Relaxed structures from a DFT study of these cases:
- O in place of one W atom 1.2 Å below the Si-terminated tetragonal WSi2(112) surface
- O in place of one W atom 3.1 Å below the Si-terminated tetragonal WSi2(112) surface
- O in place of one W atom 5.1 Å below the Si-terminated tetragonal WSi2(112) surface

They can include metastable forms, forms that only their symmetry keeps from distorting, and reference structures, such as a clean host or a free molecule. Many lattices were held, and may come from another functional. Learned potentials proposed many of the starting structures, and made any amorphous part.

A slab (1 O, 48 Si and 19 W atoms), relaxed in rev-vdW-DF2 with the first 20 atoms held:
68
Lattice="9.1245 0 0 -4.5622 9.0855 0 0 0 24" pbc="T T F"
Si 2.281 3.577 5.5
Si 6.843 3.577 5.5
Si -2.281 8.12 5.5
Si 2.281 8.12 5.5
Si 0 2.423 6.17
Si 4.562 2.423 6.17
Si 0 6.966 6.17
Si 4.562 6.966 6.17
W 2.281 1.302 6.821
W 6.843 1.302 6.821
W -2.281 5.844 6.821
W 2.281 5.844 6.821
Si 0 0.18 7.473
Si 4.562 0.18 7.473
Si 0 4.723 7.473
Si 4.562 4.723 7.473
Si 2.281 3.569 8.143
Si 6.843 3.569 8.143
Si -2.281 8.111 8.143
Si 2.281 8.111 8.143
W -0.005 2.437 8.819
W 4.566 2.436 8.817
W 0.004 6.981 8.814
W 4.557 6.982 8.814
Si 2.28 1.302 9.42
Si 6.842 1.298 9.416
Si -2.281 5.85 9.418
Si 2.281 5.841 9.437
Si 0.004 0.155 10.111
Si 4.557 0.152 10.107
Si 0.003 4.7 10.118
Si 4.561 4.7 10.11
W 2.279 3.562 10.77
W 6.846 3.575 10.777
W -2.283 8.112 10.766
W 2.283 8.094 10.789
Si 4.555 2.436 11.447
Si 0.005 2.441 11.461
Si -0.004 6.973 11.454
Si 4.568 6.977 11.451
Si 2.278 1.317 12.123
Si 6.845 1.3 12.081
Si 2.287 5.808 12.139
Si -2.288 5.851 12.111
W 0 0.16 12.729
W 4.554 0.155 12.72
W 4.585 4.697 12.736
W -0.009 4.713 12.754
Si 2.275 8.137 13.293
Si 6.847 3.534 13.369
Si 2.266 3.644 13.372
Si -2.272 8.098 13.363
Si 4.581 2.425 14.149
Si -0.01 2.411 14.21
Si 4.499 6.949 14.19
Si 0.011 6.954 14.192
W 6.83 1.217 14.62
W 2.286 1.295 14.674
W -2.31 5.822 14.68
Si 4.585 0.226 15.34
Si -0.072 0.199 15.379
Si -0.197 4.567 15.386
Si 4.578 4.665 15.389
Si 2.201 7.587 15.572
Si -2.486 8.063 15.822
Si 6.779 3.404 15.878
Si 2.455 3.564 15.852
O 1.173 4.543 16.381

A slab (1 O, 48 Si and 19 W atoms), relaxed in rev-vdW-DF2 with the first 20 atoms held:
68
Lattice="9.1245 0 0 -4.5622 9.0855 0 0 0 24" pbc="T T F"
Si 2.281 3.577 5.5
Si 6.843 3.577 5.5
Si -2.281 8.12 5.5
Si 2.281 8.12 5.5
Si 0 2.423 6.17
Si 4.562 2.423 6.17
Si 0 6.966 6.17
Si 4.562 6.966 6.17
W 2.281 1.302 6.821
W 6.843 1.302 6.821
W -2.281 5.844 6.821
W 2.281 5.844 6.821
Si 0 0.18 7.473
Si 4.562 0.18 7.473
Si 0 4.723 7.473
Si 4.562 4.723 7.473
Si 2.281 3.569 8.143
Si 6.843 3.569 8.143
Si -2.281 8.111 8.143
Si 2.281 8.111 8.143
W -0.008 2.436 8.82
W 4.569 2.437 8.826
W -0.001 6.981 8.814
W 4.563 6.982 8.815
Si 2.28 1.303 9.418
Si 6.843 1.3 9.418
Si -2.283 5.848 9.42
Si 2.281 5.841 9.435
Si 0.007 0.156 10.114
Si 4.556 0.157 10.111
Si 0.007 4.693 10.115
Si 4.558 4.699 10.114
W 2.284 3.566 10.764
W 6.845 3.571 10.793
W -2.287 8.118 10.779
W 2.281 8.105 10.763
Si 0.013 2.43 11.442
Si 0.002 6.975 11.423
Si 4.56 6.971 11.447
Si 4.556 2.44 11.455
Si 2.292 1.328 12.111
Si 6.831 1.308 12.105
Si -2.272 5.849 12.116
Si 2.283 5.816 12.153
W 4.576 4.707 12.739
W 4.566 0.135 12.761
W -0.007 0.156 12.758
W 0.001 4.704 12.757
Si 2.269 8.145 13.234
Si 6.861 3.543 13.386
Si 2.293 3.644 13.412
Si -2.334 8.116 13.366
Si -0.003 2.422 14.117
Si -0.057 7.018 14.135
Si 4.569 2.476 14.19
Si 4.605 6.888 14.19
W 2.295 1.324 14.642
W 6.843 1.236 14.667
W -2.267 5.772 14.692
Si 0.044 0.345 15.409
Si 4.559 0.348 15.45
Si 4.45 4.672 15.393
Si 0.263 4.863 15.351
Si 2.588 7.532 15.434
O 1.093 6.552 15.537
Si 6.563 3.419 15.835
Si -1.923 8.019 15.803
Si 2.231 3.493 15.912

A slab (1 O, 48 Si and 19 W atoms), relaxed in rev-vdW-DF2 with the first 20 atoms held:
68
Lattice="9.1245 0 0 -4.5622 9.0855 0 0 0 24" pbc="T T F"
Si 2.281 3.577 5.5
Si 6.843 3.577 5.5
Si -2.281 8.12 5.5
Si 2.281 8.12 5.5
Si 0 2.423 6.17
Si 4.562 2.423 6.17
Si 0 6.966 6.17
Si 4.562 6.966 6.17
W 2.281 1.302 6.821
W 6.843 1.302 6.821
W -2.281 5.844 6.821
W 2.281 5.844 6.821
Si 0 0.18 7.473
Si 4.562 0.18 7.473
Si 0 4.723 7.473
Si 4.562 4.723 7.473
Si 2.281 3.569 8.143
Si 6.843 3.569 8.143
Si -2.281 8.111 8.143
Si 2.281 8.111 8.143
W -0.001 2.427 8.779
W 4.564 2.438 8.827
W -0.001 6.98 8.81
W 4.561 6.987 8.798
Si 2.278 1.294 9.425
Si 6.844 1.295 9.421
Si -2.285 5.841 9.417
Si 2.283 5.84 9.415
Si 4.564 0.147 10.119
Si 0.003 0.153 10.114
Si 4.562 4.718 10.116
Si 0.002 4.711 10.234
W 2.284 3.563 10.735
W 6.847 3.563 10.754
W -2.28 8.106 10.766
W 2.278 8.106 10.766
Si -0.008 2.453 11.365
Si 4.548 2.444 11.476
Si -0.003 6.986 11.461
Si 4.564 6.98 11.459
Si 2.275 1.323 12.127
Si 6.855 1.311 12.11
Si -2.179 5.777 12.115
Si 2.188 5.81 12.114
W 4.56 0.138 12.726
W 0.003 0.186 12.74
W 4.546 4.721 12.702
Si 2.205 3.601 13.3
Si 6.681 3.559 13.327
Si -2.284 8.084 13.347
O 0.253 3.661 13.427
Si 2.295 8.096 13.357
Si 4.568 6.969 14.146
Si 4.551 2.517 14.337
Si 0.005 7.109 14.299
Si 0.024 2.232 14.484
W -2.308 5.812 14.644
W 2.294 1.243 14.687
W 6.843 1.266 14.66
W 2.329 5.831 14.671
Si 0.045 4.75 14.853
Si 9.115 0.01 15.398
Si 4.569 0.208 15.367
Si 4.592 4.744 15.359
Si 2.309 3.524 15.815
Si 7.292 3.517 15.801
Si -2.259 8.004 15.881
Si 2.22 8.029 15.9

A slab (1 O, 48 Si and 19 W atoms), relaxed in rev-vdW-DF2 with the first 20 atoms held:
68
Lattice="9.1245 0 0 -4.5622 9.0855 0 0 0 24" pbc="T T F"
Si 2.281 3.577 5.5
Si 6.843 3.577 5.5
Si -2.281 8.12 5.5
Si 2.281 8.12 5.5
Si 0 2.423 6.17
Si 4.562 2.423 6.17
Si 0 6.966 6.17
Si 4.562 6.966 6.17
W 2.281 1.302 6.821
W 6.843 1.302 6.821
W -2.281 5.844 6.821
W 2.281 5.844 6.821
Si 0 0.18 7.473
Si 4.562 0.18 7.473
Si 0 4.723 7.473
Si 4.562 4.723 7.473
Si 2.281 3.569 8.143
Si 6.843 3.569 8.143
Si -2.281 8.111 8.143
Si 2.281 8.111 8.143
W 0.003 2.435 8.783
W 4.559 2.434 8.819
W 0.002 6.977 8.809
W 4.562 6.991 8.794
Si 2.274 1.3 9.426
Si 6.854 1.296 9.425
Si -2.286 5.839 9.41
Si 2.286 5.841 9.419
Si 4.567 0.145 10.118
Si 0 0.166 10.116
Si 4.565 4.719 10.111
Si 0.002 4.696 10.201
W 6.819 3.564 10.722
W 2.298 3.564 10.751
W -2.264 8.102 10.76
W 2.275 8.101 10.763
Si 4.583 2.439 11.467
Si 0.011 2.532 11.535
Si 0.009 6.973 11.458
Si 4.563 6.975 11.46
Si 2.248 1.313 12.102
Si 6.876 1.316 12.116
Si -2.197 5.805 12.099
Si 2.204 5.774 12.126
W 0.007 0.12 12.707
W 4.576 0.149 12.728
W 4.586 4.713 12.712
O -0.189 3.409 13.159
Si 2.407 3.582 13.32
Si 7.095 3.629 13.261
Si -2.278 8.094 13.342
Si 2.295 8.081 13.343
Si 4.58 2.461 14.21
Si 0.014 7.037 14.212
Si 4.58 6.958 14.152
W 2.289 1.274 14.647
Si 0 2.389 14.622
W 6.869 1.235 14.675
W -2.265 5.8 14.663
W 2.305 5.805 14.678
Si 0.015 0.055 15.322
Si 4.561 0.168 15.349
Si -0.024 4.84 15.328
Si 4.535 4.76 15.345
Si 6.581 3.475 15.72
Si 1.991 3.509 15.803
Si -2.261 8.031 15.87
Si 2.207 8.027 15.88

A slab (1 O, 48 Si and 19 W atoms), relaxed in rev-vdW-DF2 with the first 20 atoms held:
68
Lattice="9.1245 0 0 -4.5622 9.0855 0 0 0 24" pbc="T T F"
Si 2.281 3.577 5.5
Si 6.843 3.577 5.5
Si -2.281 8.12 5.5
Si 2.281 8.12 5.5
Si 0 2.423 6.17
Si 4.562 2.423 6.17
Si 0 6.966 6.17
Si 4.562 6.966 6.17
W 2.281 1.302 6.821
W 6.843 1.302 6.821
W -2.281 5.844 6.821
W 2.281 5.844 6.821
Si 0 0.18 7.473
Si 4.562 0.18 7.473
Si 0 4.723 7.473
Si 4.562 4.723 7.473
Si 2.281 3.569 8.143
Si 6.843 3.569 8.143
Si -2.281 8.111 8.143
Si 2.281 8.111 8.143
W -0.008 2.43 8.813
W 4.568 2.431 8.813
W -0.001 6.98 8.796
W 4.565 6.983 8.784
Si 2.277 5.858 9.34
Si 2.285 1.282 9.41
Si 6.84 1.293 9.416
Si -2.292 5.853 9.427
Si 4.669 0.101 10.135
Si 9.024 0.124 10.129
Si 0.01 4.72 10.105
Si 4.548 4.737 10.12
W 2.282 3.588 10.746
W 6.841 3.564 10.745
W -2.293 8.127 10.749
Si 4.563 2.439 11.448
Si -0.082 7.029 11.431
Si 4.478 7.053 11.426
Si 0.007 2.45 11.454
O 2.515 7.164 11.509
Si 2.288 1.291 12.064
Si 6.851 1.272 12.076
Si -2.305 5.855 12.092
Si 2.272 5.623 12.207
W 4.564 0.17 12.738
W -0.006 4.728 12.713
W 4.577 4.697 12.736
W 0.027 0.206 12.763
Si 2.29 8.109 13.118
Si 6.85 3.544 13.312
Si -2.281 8.089 13.328
Si 2.295 3.482 13.385
Si 4.562 2.479 14.246
Si 0.002 7.01 14.244
Si 4.524 7.009 14.192
Si -0.014 2.481 14.251
W 2.294 1.253 14.65
W 6.853 1.302 14.668
W -2.28 5.806 14.661
W 2.283 5.785 14.68
Si -0.049 0.192 15.377
Si 4.549 0.202 15.37
Si -0.036 4.73 15.352
Si 4.532 4.741 15.369
Si 2.101 8.028 15.691
Si 6.623 3.476 15.812
Si -2.508 8.005 15.815
Si 2.068 3.464 15.878

A slab (1 O, 48 Si and 19 W atoms), relaxed in rev-vdW-DF2 with the first 20 atoms held:
68
Lattice="9.1245 0 0 -4.5622 9.0855 0 0 0 24" pbc="T T F"
Si 2.281 3.577 5.5
Si 6.843 3.577 5.5
Si -2.281 8.12 5.5
Si 2.281 8.12 5.5
Si 0 2.423 6.17
Si 4.562 2.423 6.17
Si 0 6.966 6.17
Si 4.562 6.966 6.17
W 2.281 1.302 6.821
W 6.843 1.302 6.821
W -2.281 5.844 6.821
W 2.281 5.844 6.821
Si 0 0.18 7.473
Si 4.562 0.18 7.473
Si 0 4.723 7.473
Si 4.562 4.723 7.473
Si 2.281 3.569 8.143
Si 6.843 3.569 8.143
Si -2.281 8.111 8.143
Si 2.281 8.111 8.143
W 0.016 2.436 8.813
W 4.56 2.408 8.832
W 0.01 6.984 8.808
W 4.565 6.97 8.801
Si 6.836 1.471 9.314
Si 2.26 1.278 9.425
Si -2.276 5.848 9.436
Si 2.29 5.916 9.447
Si 4.489 0.11 10.134
Si 0.014 4.699 10.108
Si 4.565 4.697 10.107
Si 9.017 0.092 10.167
O 7.093 0.171 10.393
W 2.289 3.569 10.753
W 6.853 3.576 10.767
W -2.286 8.092 10.771
Si 0.093 7.031 11.43
Si 4.504 7.009 11.449
Si -0.001 2.404 11.454
Si 4.601 2.412 11.462
Si 6.871 1.221 12.065
Si 2.287 1.279 12.082
Si -2.263 5.839 12.103
Si 2.291 5.815 12.088
W 0.019 4.701 12.73
W 4.572 4.699 12.729
W 0.052 0.153 12.802
W 4.565 0.154 12.754
Si 2.304 8.052 13.186
Si 2.304 3.537 13.316
Si 6.871 3.526 13.322
Si -2.252 8.058 13.341
Si -0.003 2.446 14.22
Si 4.57 2.449 14.223
Si -0.006 6.978 14.249
Si 4.567 6.981 14.251
W 2.302 5.769 14.649
W 2.31 1.243 14.651
W 6.865 1.258 14.665
W -2.262 5.771 14.677
Si -0.032 0.188 15.415
Si 4.55 0.185 15.384
Si -0.022 4.717 15.367
Si 4.53 4.71 15.365
Si 2.068 7.983 15.707
Si 2.04 3.444 15.8
Si 6.599 3.431 15.794
Si -2.533 7.985 15.825
